Relaxed surfaces of ScAg3Hg4 (Im-3m)

Miller indices refer to the conventional cell with roughly a = 6.9 Å. A slab's termination, or an adsorbate's site, needn't be the most stable one. Unless it was free, the lattice is the bulk crystal's, which may come from another functional.

A (110) slab (9 Ag, 12 Hg and 3 Sc atoms), relaxed in r2SCAN with the first 8 atoms held:
24
Lattice="5.9629 0 0 -1.9876 5.6219 0 0 0 27.0718" pbc="T T F"
Hg 0.994 1.405 12.319
Ag 3.975 1.405 12.319
Ag 0 4.216 12.319
Hg 2.981 4.216 12.319
Ag 0 0 14.753
Hg 2.981 0 14.753
Hg -0.994 2.811 14.753
Sc 1.988 2.811 14.753
Hg 1.1 1.556 7.245
Hg 2.875 4.066 7.245
Ag 4.103 1.315 7.62
Ag -0.127 4.306 7.62
Sc 0 0 9.578
Hg 2.981 0 9.982
Hg -0.994 2.811 9.982
Ag 1.988 2.811 9.974
Ag 3.838 1.502 17.087
Ag 0.137 4.119 17.087
Hg 0.89 1.258 17.236
Hg 3.085 4.364 17.236
Ag 1.988 2.811 19.446
Hg 2.981 0 19.589
Hg -0.994 2.811 19.589
Sc 0 0 19.79

A (110) slab (9 Ag, 12 Hg and 3 Sc atoms), relaxed in r2SCAN with the first 12 atoms held:
24
Lattice="5.9629 0 0 -1.9876 5.6219 0 0 0 29.5061" pbc="T T F"
Hg 0.994 1.405 12.319
Ag 3.975 1.405 12.319
Ag 0 4.216 12.319
Hg 2.981 4.216 12.319
Sc 0 0 14.753
Hg 2.981 0 14.753
Hg -0.994 2.811 14.753
Ag 1.988 2.811 14.753
Hg 0.994 1.405 17.187
Ag 3.975 1.405 17.187
Ag 0 4.216 17.187
Hg 2.981 4.216 17.187
Hg 2.562 4.463 7.432
Ag 3.559 1.668 7.901
Hg 2.252 0.088 9.826
Sc 1.67 2.986 9.791
Ag 5.29 0.459 9.896
Hg 4.631 3.311 9.924
Ag 5.29 0.459 19.61
Hg 4.631 3.311 19.582
Hg 2.252 0.088 19.68
Sc 1.67 2.986 19.715
Ag 3.559 1.668 21.606
Hg 2.562 4.463 22.074

A (211) slab (12 Ag, 16 Hg and 4 Sc atoms), relaxed in r2SCAN with the first 12 atoms held:
32
Lattice="5.9629 0 0 0 9.7374 0 0 0 26.1438" pbc="T T F"
Sc 1.988 0 11.666
Hg 4.969 0 11.666
Ag 1.988 4.869 11.666
Hg 4.969 4.869 11.666
Ag 0 2.434 13.072
Hg 2.981 2.434 13.072
Ag 0 7.303 13.072
Hg 2.981 7.303 13.072
Hg 0.994 0 14.477
Ag 3.975 0 14.477
Hg 0.994 4.869 14.477
Sc 3.975 4.869 14.477
Hg 5.241 2.297 7.642
Ag 2.232 2.534 7.983
Sc 0.445 4.851 8.799
Hg 3.45 5.08 8.801
Hg 3.5 9.696 8.756
Ag 0.517 9.604 9.043
Hg 1.886 7.252 9.99
Ag 4.924 7.3 9.988
Hg 0.774 2.473 10.433
Ag 3.782 2.495 10.384
Hg 5.189 7.342 15.711
Ag 2.181 7.363 15.76
Ag 1.039 2.431 16.156
Hg 4.077 2.383 16.154
Ag 5.445 4.735 17.101
Hg 2.513 0.212 17.343
Sc 5.518 9.72 17.345
Hg 2.463 4.828 17.387
Ag 3.731 7.403 18.161
Hg 0.722 7.166 18.502

A (321) slab (18 Ag, 24 Hg and 6 Sc atoms), relaxed in r2SCAN with the first 16 atoms held:
48
Lattice="5.9629 0 0 -1.9876 14.8742 0 0 0 25.0211" pbc="T T F"
Ag 1.988 5.843 11.13
Hg 4.969 5.843 11.13
Hg 0.994 13.281 11.13
Ag 3.975 13.281 11.13
Sc 0 3.187 12.051
Hg 2.981 3.187 12.051
Hg -0.994 10.624 12.051
Ag 1.988 10.624 12.051
Hg 0.994 0.531 12.971
Ag 3.975 0.531 12.971
Ag 0 7.968 12.971
Hg 2.981 7.968 12.971
Hg 0.994 5.312 13.891
Ag 3.975 5.312 13.891
Sc 0 12.749 13.891
Hg 2.981 12.749 13.891
Hg 3.463 1.264 7.445
Hg -1.048 8.511 7.427
Ag 1.888 8.532 7.721
Ag 0.398 1.206 7.845
Hg -0.168 13.553 8.275
Hg 3.374 6.03 8.394
Sc 2.782 13.668 8.381
Hg 1.881 3.558 8.676
Ag 0.443 6.158 8.66
Hg 4.317 11.149 8.952
Ag 4.935 3.648 9.072
Ag 1.448 11.126 9.081
Sc 3.489 8.546 10.07
Hg 4.742 1.025 10.317
Ag 1.784 1.104 10.311
Hg 0.537 8.714 10.289
Hg 4.894 2.576 14.747
Ag 1.931 2.69 14.711
Ag 4.33 9.755 14.723
Hg 1.328 10.115 14.658
Sc 1.149 7.517 15.938
Hg 1.957 0.011 16.049
Ag 2.896 14.8 15.959
Ag -0.413 4.884 16.476
Hg 4.189 7.399 16.642
Ag 1.367 12.391 16.556
Hg 2.574 4.925 16.679
Hg -1.637 12.307 16.696
Ag -0.218 9.87 17.157
Hg 0.502 2.23 17.347
Sc 3.492 2.244 17.312
Hg 2.655 9.827 17.477

A (310) slab (15 Ag, 20 Hg and 5 Sc atoms), relaxed in r2SCAN with the first 16 atoms held:
40
Lattice="6.8854 0 0 -3.4427 10.8868 0 0 0 24.6981" pbc="T T F"
Hg 1.721 3.266 10.716
Hg 5.164 3.266 10.716
Ag 0 8.709 10.716
Sc 3.443 8.709 10.716
Ag 0 1.089 11.805
Ag 3.443 1.089 11.805
Hg -1.721 6.532 11.805
Hg 1.721 6.532 11.805
Sc 0 4.355 12.893
Ag 3.443 4.355 12.893
Hg -1.721 9.798 12.893
Hg 1.721 9.798 12.893
Hg 1.721 2.177 13.982
Hg 5.164 2.177 13.982
Ag 0 7.621 13.982
Ag 3.443 7.621 13.982
Hg 1.811 4.54 7.358
Hg 5.074 4.54 7.358
Ag 3.443 9.449 7.957
Ag 0 9.78 8.097
Ag 0 2.541 8.337
Sc 3.443 2.328 8.378
Hg -1.599 7.376 8.443
Hg 1.599 7.376 8.443
Hg 1.564 0.383 9.488
Hg 5.321 0.383 9.488
Ag 0 5.345 9.719
Ag 3.443 5.447 9.758
Ag 3.443 10.744 14.993
Sc 0 10.792 15.364
Ag 3.443 3.907 15.673
Ag 0 3.778 15.775
Hg -1.639 6.054 15.771
Hg 1.639 6.054 15.771
Sc 3.443 8.142 16.641
Ag 0 8.252 16.748
Hg 1.808 2.148 17.269
Hg 5.078 2.148 17.269
Hg -1.883 10.25 17.66
Hg 1.883 10.25 17.66
